Relaxed structures from a DFT study of N on Si's site at the intrinsic stacking fault on (111) in Si (Fd-3m)

They can include metastable forms, forms that only their symmetry keeps from distorting, and reference structures, such as a clean host or a free molecule. Many lattices were held, and may come from another functional. Learned potentials proposed many of the starting structures, and made any amorphous part.

A periodic cell with the fault and a point defect at one site (1 N and 191 Si atoms, charge +1), relaxed in r2SCAN:
192
Lattice="11.54 -6.6626 0 0 13.3252 0 0 0 25.1684" pbc="T T T"
Si 5.733 3.32 0.035
Si 1.917 10.035 0.035
Si 5.75 -3.32 2.331
Si 9.572 -3.303 2.342
Si 3.84 0.006 2.33
Si 7.675 0.015 2.331
Si 11.538 0.025 2.339
Si 1.926 3.343 2.342
Si 9.599 3.337 2.339
Si 3.835 6.679 2.339
Si 7.673 6.656 2.339
Si 11.533 6.658 2.341
Si 5.702 3.309 2.417
Si 1.911 10.068 2.417
Si 11.535 -4.437 3.073
Si 5.764 -1.104 3.128
Si 9.609 -1.082 3.115
Si 7.671 2.23 3.132
Si 11.533 2.249 3.136
Si 5.744 5.549 3.136
Si 1.914 5.564 3.12
Si 9.604 5.558 3.12
Si 3.83 8.902 3.132
Si 7.667 8.88 3.115
Si 1.931 -1.002 3.242
Si 3.76 2.164 3.243
Si 11.302 -4.303 5.378
Si 5.78 -1.115 5.483
Si 9.596 -1.079 5.461
Si 7.657 2.221 5.479
Si 5.714 5.484 5.482
Si 9.615 5.542 5.469
Si 1.933 5.561 5.469
Si 3.83 8.917 5.479
Si 7.658 8.889 5.461
Si 0.032 8.97 5.483
Si 2.018 -0.781 5.652
Si 3.612 1.978 5.652
Si 3.845 -2.175 6.282
Si 7.697 -2.221 6.271
Si 5.731 1.092 6.282
Si 9.628 1.161 6.273
Si 3.77 4.319 6.281
Si 7.683 4.438 6.267
Si 0.008 4.491 6.277
Si 5.734 7.74 6.273
Si 9.58 7.745 6.278
Si 1.923 7.787 6.267
Si 0.069 11.237 6.28
N 2.253 0.923 6.398
Si 2.031 1.05 8.258
Si 9.634 -5.556 8.62
Si 3.88 -2.237 8.624
Si 7.707 -2.228 8.62
Si 5.802 1.092 8.624
Si 9.638 1.104 8.621
Si 0.014 4.43 8.619
Si 3.858 4.441 8.615
Si 7.702 4.428 8.615
Si 1.941 7.775 8.616
Si 5.788 7.759 8.621
Si 0.007 11.097 8.615
Si 0.084 0.021 9.269
Si 1.949 3.249 9.27
Si 9.629 -3.337 9.4
Si 3.858 -0.005 9.357
Si 7.722 -0.011 9.412
Si 5.78 3.318 9.399
Si 9.627 3.324 9.405
Si 7.712 6.645 9.404
Si 0.026 6.657 9.404
Si 3.859 6.659 9.406
Si 1.941 9.995 9.4
Si 5.794 9.976 9.411
Si 0.053 0.015 11.686
Si 3.847 0.001 11.742
Si 1.938 3.279 11.687
Si 9.627 -3.337 11.769
Si 7.71 -0.007 11.779
Si 5.785 3.325 11.768
Si 9.633 3.327 11.773
Si 0.017 6.651 11.773
Si 3.86 6.652 11.774
Si 7.713 6.655 11.773
Si 1.937 9.985 11.769
Si 5.785 9.984 11.779
Si 9.654 -5.566 12.528
Si 0.031 4.418 12.528
Si 3.842 4.419 12.529
Si 0.018 11.121 12.529
Si 3.859 -2.221 12.55
Si 7.706 -2.228 12.568
Si 1.941 1.101 12.559
Si 5.776 1.101 12.55
Si 9.635 1.103 12.567
Si 7.707 4.434 12.563
Si 1.937 7.766 12.563
Si 5.786 7.762 12.568
Si 9.636 -5.562 14.912
Si 3.857 -2.222 14.927
Si 7.705 -2.227 14.939
Si 1.931 1.107 14.934
Si 5.776 1.102 14.927
Si 9.628 1.106 14.939
Si 0.019 4.431 14.912
Si 3.846 4.431 14.913
Si 7.701 4.436 14.934
Si 1.933 7.771 14.935
Si 5.78 7.766 14.94
Si 0.01 11.112 14.913
Si 5.778 -3.335 15.723
Si 9.634 -3.34 15.708
Si 0.009 -0.003 15.725
Si 3.855 -0.004 15.723
Si 7.701 -0.004 15.723
Si 1.932 3.326 15.724
Si 5.772 3.326 15.712
Si 9.63 3.332 15.717
Si 0.012 6.652 15.717
Si 3.853 6.652 15.717
Si 7.709 6.659 15.717
Si 1.93 9.996 15.712
Si 5.774 -3.333 18.08
Si 9.625 -3.335 18.069
Si 0.002 -0.002 18.083
Si 3.85 -0.001 18.08
Si 7.697 -0.001 18.08
Si 1.927 3.332 18.083
Si 5.772 3.33 18.07
Si 9.624 3.332 18.076
Si 0.006 6.657 18.076
Si 3.85 6.657 18.076
Si 7.702 6.661 18.076
Si 1.926 9.995 18.071
Si 7.7 -4.443 18.86
Si 1.926 -1.112 18.863
Si 5.774 -1.112 18.868
Si 9.622 -1.114 18.86
Si 0.004 2.22 18.865
Si 3.851 2.221 18.863
Si 7.697 2.223 18.858
Si 9.619 5.549 18.874
Si 1.928 5.554 18.874
Si 5.776 5.55 18.86
Si 0.006 8.881 18.86
Si 3.848 8.881 18.859
Si 7.695 -4.441 21.22
Si 1.921 -1.109 21.221
Si 5.768 -1.108 21.228
Si 9.619 -1.109 21.22
Si -0.001 2.223 21.224
Si 3.846 2.225 21.221
Si 7.692 2.224 21.218
Si 9.61 5.549 21.237
Si 1.924 5.562 21.237
Si 5.77 5.552 21.22
Si 0.001 8.886 21.22
Si 3.845 8.886 21.219
Si 9.616 -5.551 22.012
Si 7.696 -2.22 22.006
Si 1.923 1.113 22.004
Si 5.769 1.116 22.007
Si 9.616 1.114 22.002
Si 0 4.445 22.013
Si 3.848 4.445 22.012
Si 7.681 4.437 22.026
Si 1.923 7.789 22.026
Si 5.769 7.775 22.003
Si 0 11.105 22.012
Si 3.842 11.105 22.008
Si 3.837 -2.213 24.366
Si 7.685 -2.213 24.366
Si 1.92 1.115 24.361
Si 5.761 1.119 24.365
Si 9.611 1.118 24.36
Si 3.841 4.449 24.371
Si 7.665 4.433 24.393
Si 11.533 4.447 24.371
Si -0.001 4.452 24.373
Si 1.919 7.806 24.393
Si 5.763 7.777 24.36
Si 9.609 7.773 24.372
Si 5.762 -3.327 25.145
Si 9.615 -3.327 25.147
Si 3.843 0.005 25.145
Si 7.687 0.009 25.145
Si 0 0.004 25.15
Si 11.536 0.016 25.153
Si 1.922 3.334 25.151
Si 9.606 3.336 25.153
Si 3.839 6.674 25.153
Si 7.68 6.662 25.153

A periodic cell with the fault and a point defect at one site (1 N and 191 Si atoms, charge +1), relaxed in r2SCAN:
192
Lattice="11.54 -6.6626 0 0 13.3252 0 0 0 25.1684" pbc="T T T"
Si 0.109 0.061 0.344
N 0.332 0.189 2.202
Si 9.685 -3.464 2.31
Si 7.704 -0.052 2.322
Si 3.808 0.016 2.31
Si 1.92 3.285 2.31
Si 5.773 3.331 2.319
Si 9.622 3.281 2.314
Si -0.001 6.646 2.323
Si 3.81 6.694 2.322
Si 7.655 6.688 2.314
Si 5.758 9.997 2.323
Si 1.845 10.114 2.311
Si 1.69 -0.869 2.943
Si 0.095 1.894 2.944
Si 7.691 -4.434 3.121
Si 9.649 -1.197 3.111
Si 5.734 -1.112 3.114
Si 3.856 2.223 3.107
Si 7.671 2.189 3.132
Si 1.906 5.517 3.114
Si 5.734 5.545 3.132
Si 0.007 8.872 3.121
Si 3.79 8.951 3.11
Si 9.381 5.414 3.212
Si 1.836 -1.057 5.352
Si 0.007 2.113 5.353
Si 5.746 -1.121 5.461
Si 9.608 -1.14 5.457
Si 3.84 2.213 5.462
Si 7.685 2.191 5.478
Si 11.53 2.208 5.471
Si 1.906 5.531 5.461
Si 9.61 5.544 5.517
Si 5.743 5.554 5.478
Si 3.82 8.885 5.457
Si 7.681 8.876 5.47
Si 11.527 -2.296 6.178
Si 3.778 11.124 6.178
Si 7.675 -2.229 6.252
Si 1.917 1.102 6.262
Si 5.751 1.093 6.26
Si 9.615 1.085 6.252
Si 3.826 4.427 6.26
Si 7.647 4.411 6.252
Si 1.91 7.755 6.252
Si 5.75 7.779 6.252
Si 9.609 7.774 6.251
Si 0.001 11.091 6.251
Si 11.533 -2.264 8.559
Si 7.681 -2.229 8.605
Si 1.918 1.103 8.614
Si 5.762 1.1 8.613
Si 9.611 1.094 8.605
Si 3.837 4.434 8.613
Si 7.691 4.437 8.614
Si 11.536 4.437 8.608
Si 1.914 7.76 8.605
Si 5.757 7.771 8.605
Si 9.615 7.766 8.608
Si 3.809 11.113 8.559
Si 9.608 -3.339 9.392
Si 3.836 -0.01 9.399
Si 7.686 -0.01 9.399
Si 11.534 -0.034 9.37
Si 1.913 3.321 9.399
Si 5.76 3.322 9.397
Si 9.615 3.319 9.393
Si 3.839 6.656 9.399
Si 7.686 6.662 9.393
Si 11.535 6.656 9.402
Si 1.915 9.985 9.393
Si 5.741 10 9.37
Si 9.615 -3.335 11.768
Si 3.843 -0.008 11.773
Si 7.692 -0.005 11.772
Si 11.538 -0.016 11.754
Si 1.918 3.328 11.773
Si 5.769 3.328 11.772
Si 9.616 3.326 11.769
Si 3.844 6.659 11.772
Si 7.691 6.66 11.769
Si 11.538 6.659 11.775
Si 1.922 9.99 11.768
Si 5.758 9.995 11.754
Si 7.687 -2.228 12.556
Si 11.537 -2.225 12.571
Si 1.922 1.107 12.565
Si 5.768 1.105 12.564
Si 9.62 1.103 12.557
Si 3.844 4.437 12.564
Si 7.694 4.439 12.566
Si 1.917 7.767 12.556
Si 5.768 7.775 12.557
Si 9.614 7.77 12.563
Si -0.001 11.1 12.563
Si 3.844 11.099 12.571
Si 9.621 -5.551 14.938
Si 3.854 -2.224 14.948
Si 7.696 -2.223 14.934
Si 1.927 1.111 14.94
Si 5.773 1.11 14.939
Si 9.623 1.111 14.935
Si 0.003 4.446 14.948
Si 3.85 4.441 14.939
Si 7.698 4.442 14.943
Si 1.924 7.774 14.934
Si 5.776 7.775 14.935
Si 0.005 11.105 14.938
Si 5.781 -3.335 15.738
Si 9.62 -3.331 15.731
Si 0.004 0.001 15.727
Si 3.85 0 15.732
Si 7.699 0 15.722
Si 1.927 3.331 15.732
Si 5.772 3.331 15.732
Si 9.624 3.332 15.73
Si 0.004 6.671 15.738
Si 3.851 6.665 15.722
Si 7.699 6.665 15.729
Si 1.927 9.993 15.731
Si 5.792 -3.335 18.1
Si 9.627 -3.328 18.089
Si 0.008 0.004 18.084
Si 3.852 0.002 18.09
Si 7.703 0.003 18.079
Si 1.929 3.333 18.09
Si 5.773 3.332 18.09
Si 9.628 3.339 18.089
Si 0.009 6.682 18.1
Si 3.855 6.668 18.079
Si 7.707 6.667 18.088
Si 1.932 9.999 18.089
Si 7.721 -4.447 18.9
Si 1.927 -1.107 18.877
Si 5.781 -1.108 18.866
Si 9.627 -1.104 18.868
Si 0.007 2.22 18.877
Si 3.849 2.221 18.883
Si 7.704 2.225 18.863
Si 1.932 5.558 18.866
Si 5.78 5.558 18.863
Si 9.63 5.559 18.879
Si 0.01 8.908 18.901
Si 3.859 8.887 18.868
Si 1.932 -1.101 21.238
Si 5.785 -1.107 21.221
Si 9.633 -1.101 21.223
Si 0.014 2.222 21.238
Si 3.851 2.222 21.246
Si 7.709 2.228 21.218
Si 1.935 5.562 21.221
Si 5.785 5.56 21.218
Si 9.638 5.563 21.242
Si 3.864 8.891 21.223
Si 7.741 -4.451 21.272
Si 0.016 8.927 21.273
Si 3.86 -2.214 22.007
Si 7.711 -2.214 22.009
Si 1.922 1.108 22.041
Si 5.789 1.116 22.002
Si 9.633 1.122 22.008
Si 0.014 4.447 22.007
Si 7.709 4.45 22.003
Si 3.862 4.453 22.001
Si 1.939 7.783 22.009
Si 5.79 7.779 22.008
Si 9.675 -5.571 22.094
Si 0.014 11.162 22.094
Si 3.856 -2.209 24.36
Si 7.706 -2.212 24.359
Si 1.933 1.114 24.411
Si 5.799 1.118 24.352
Si 9.64 1.117 24.36
Si 0.017 4.44 24.36
Si 7.706 4.448 24.357
Si 3.87 4.46 24.352
Si 1.938 7.777 24.359
Si 5.788 7.787 24.36
Si 9.705 -5.576 24.494
Si 0.025 11.189 24.494
Si 5.78 -3.318 25.14
Si 9.625 -3.325 25.142
Si 3.878 0.016 25.134
Si 7.715 0.007 25.142
Si 1.956 3.347 25.134
Si 5.785 3.338 25.135
Si 9.631 3.344 25.138
Si 0.018 6.661 25.14
Si 3.865 6.676 25.142
Si 7.713 6.666 25.137
Si 1.934 9.995 25.143

A periodic cell with the fault and a point defect at one site (1 N and 191 Si atoms, charge +1), relaxed in r2SCAN:
192
Lattice="11.54 -6.6626 0 0 13.3252 0 0 0 25.1684" pbc="T T T"
Si 9.695 -3.451 0.001
Si 9.621 3.38 0.002
Si 7.736 6.645 0.002
Si 1.857 10.124 0.001
N 11.224 6.482 0.106
Si 11.437 6.605 1.971
Si 9.606 -3.333 2.338
Si 3.828 -0.004 2.342
Si 7.675 -0.012 2.338
Si 11.522 0.001 2.339
Si 1.909 3.319 2.342
Si 5.755 3.324 2.344
Si 9.585 3.315 2.346
Si 7.662 6.646 2.346
Si 3.825 6.656 2.339
Si 1.916 9.988 2.338
Si 5.76 9.981 2.339
Si 11.516 -4.525 2.988
Si 1.838 12.238 2.988
Si 5.752 -1.125 3.12
Si 9.602 -1.114 3.122
Si 3.834 2.215 3.122
Si 7.67 2.203 3.128
Si 11.524 2.222 3.12
Si 1.9 5.546 3.12
Si 5.741 5.544 3.128
Si 9.608 5.549 3.067
Si 3.835 8.875 3.122
Si 7.684 8.871 3.12
Si 11.526 -4.498 5.388
Si 9.62 5.556 5.439
Si 1.866 12.234 5.388
Si 5.751 -1.116 5.472
Si 9.601 -1.12 5.473
Si 3.831 2.214 5.476
Si 7.678 2.211 5.479
Si 11.526 2.216 5.473
Si 1.908 5.541 5.472
Si 5.752 5.547 5.479
Si 3.829 8.878 5.473
Si 7.68 8.877 5.473
Si 11.525 -2.263 6.208
Si 1.902 1.1 6.237
Si 7.69 4.442 6.234
Si 11.526 4.441 6.242
Si 9.607 7.764 6.242
Si 3.801 11.115 6.208
Si 7.676 -2.228 6.257
Si 5.754 1.104 6.261
Si 9.606 1.102 6.258
Si 3.831 4.434 6.261
Si 1.907 7.765 6.256
Si 5.755 7.77 6.258
Si 7.681 -2.225 8.61
Si 11.529 -2.246 8.579
Si 1.909 1.104 8.599
Si 5.759 1.106 8.614
Si 9.608 1.104 8.611
Si 3.836 4.436 8.614
Si 7.691 4.442 8.596
Si 11.532 4.442 8.602
Si 1.913 7.767 8.61
Si 5.76 7.771 8.611
Si 9.612 7.769 8.602
Si 3.818 11.109 8.579
Si 9.608 -3.337 9.394
Si 3.832 -0.004 9.394
Si 7.684 -0.004 9.4
Si 11.531 -0.019 9.382
Si 1.911 3.323 9.394
Si 5.766 3.331 9.393
Si 9.611 3.329 9.393
Si 3.838 6.659 9.4
Si 7.688 6.661 9.393
Si 11.531 6.659 9.398
Si 1.912 9.991 9.394
Si 5.748 9.998 9.382
Si 9.615 -3.331 11.771
Si 3.841 -0.004 11.771
Si 7.69 -0.001 11.774
Si 11.537 -0.007 11.762
Si 1.916 3.33 11.772
Si 5.769 3.332 11.769
Si 9.615 3.331 11.769
Si 3.843 6.662 11.774
Si 7.692 6.662 11.77
Si 11.537 6.662 11.772
Si 1.922 9.994 11.771
Si 5.761 9.996 11.762
Si 9.614 -5.552 12.563
Si 7.688 -2.224 12.561
Si 11.536 -2.22 12.573
Si 1.92 1.11 12.566
Si 5.765 1.11 12.562
Si 9.617 1.109 12.56
Si 3.843 4.44 12.562
Si 7.692 4.442 12.567
Si 11.538 4.441 12.563
Si 1.917 7.772 12.561
Si 5.768 7.776 12.56
Si 3.845 11.102 12.573
Si 9.62 -5.548 14.937
Si 7.695 -2.221 14.937
Si 1.926 1.113 14.941
Si 5.771 1.111 14.938
Si 9.62 1.113 14.936
Si 3.847 4.444 14.938
Si 7.697 4.445 14.944
Si 1.923 7.777 14.937
Si 5.773 7.776 14.936
Si 0.004 11.106 14.937
Si 3.855 -2.224 14.952
Si 0.001 4.452 14.952
Si 5.784 -3.336 15.746
Si 9.618 -3.328 15.732
Si 0.002 0.002 15.726
Si 3.849 0.001 15.732
Si 7.696 0.002 15.724
Si 1.925 3.335 15.732
Si 5.769 3.332 15.728
Si 9.622 3.333 15.728
Si 0.002 6.678 15.746
Si 3.849 6.666 15.724
Si 7.697 6.668 15.728
Si 1.926 9.996 15.732
Si 5.799 -3.341 18.112
Si 9.623 -3.324 18.09
Si 0.004 0.004 18.081
Si 3.854 -0.002 18.09
Si 7.701 0.004 18.081
Si 1.924 3.341 18.09
Si 5.778 3.337 18.087
Si 9.626 3.338 18.085
Si 0.005 6.694 18.112
Si 3.852 6.669 18.081
Si 7.702 6.67 18.085
Si 1.931 9.998 18.09
Si 7.731 -4.454 18.921
Si 1.924 -1.107 18.869
Si 5.783 -1.112 18.872
Si 9.625 -1.1 18.873
Si 0.002 2.223 18.869
Si 3.847 2.223 18.867
Si 7.701 2.225 18.865
Si 1.927 5.566 18.872
Si 5.776 5.559 18.865
Si 9.622 5.556 18.865
Si 0.007 8.924 18.921
Si 3.859 8.888 18.873
Si 11.539 -4.43 21.228
Si 1.931 -1.115 21.228
Si 5.79 -1.119 21.227
Si 9.629 -1.094 21.228
Si 3.889 2.247 21.232
Si 7.713 2.232 21.219
Si 1.925 5.576 21.228
Si 5.788 5.566 21.219
Si 9.624 5.558 21.218
Si 3.865 8.889 21.228
Si 7.761 -4.465 21.303
Si 0.013 8.956 21.302
Si 3.859 -2.216 22.009
Si 7.72 -2.225 22.024
Si 1.926 1.114 21.966
Si 5.795 1.106 22.003
Si 9.634 1.129 22.02
Si 7.7 4.447 22.017
Si 0.009 4.453 22.009
Si 3.854 4.468 22.004
Si 1.932 7.8 22.024
Si 5.793 7.781 22.02
Si 11.534 4.547 22.126
Si 9.704 7.718 22.127
Si 5.803 1.116 24.349
Si 2.138 1.236 24.276
Si 3.866 4.471 24.349
Si 7.749 -2.288 24.371
Si 11.531 -2.21 24.359
Si 9.634 1.147 24.366
Si 7.683 4.438 24.372
Si 5.809 7.773 24.367
Si 1.892 7.858 24.371
Si 3.85 11.094 24.359
Si 11.451 4.769 24.535
Si 9.854 7.534 24.535
Si 5.782 -3.336 25.156
Si 3.881 -0.027 25.165
Si 7.73 -0.03 25.158
Si 5.766 3.331 25.16
Si 1.915 3.377 25.165
Si 0.001 6.678 25.156
Si 3.837 6.712 25.158
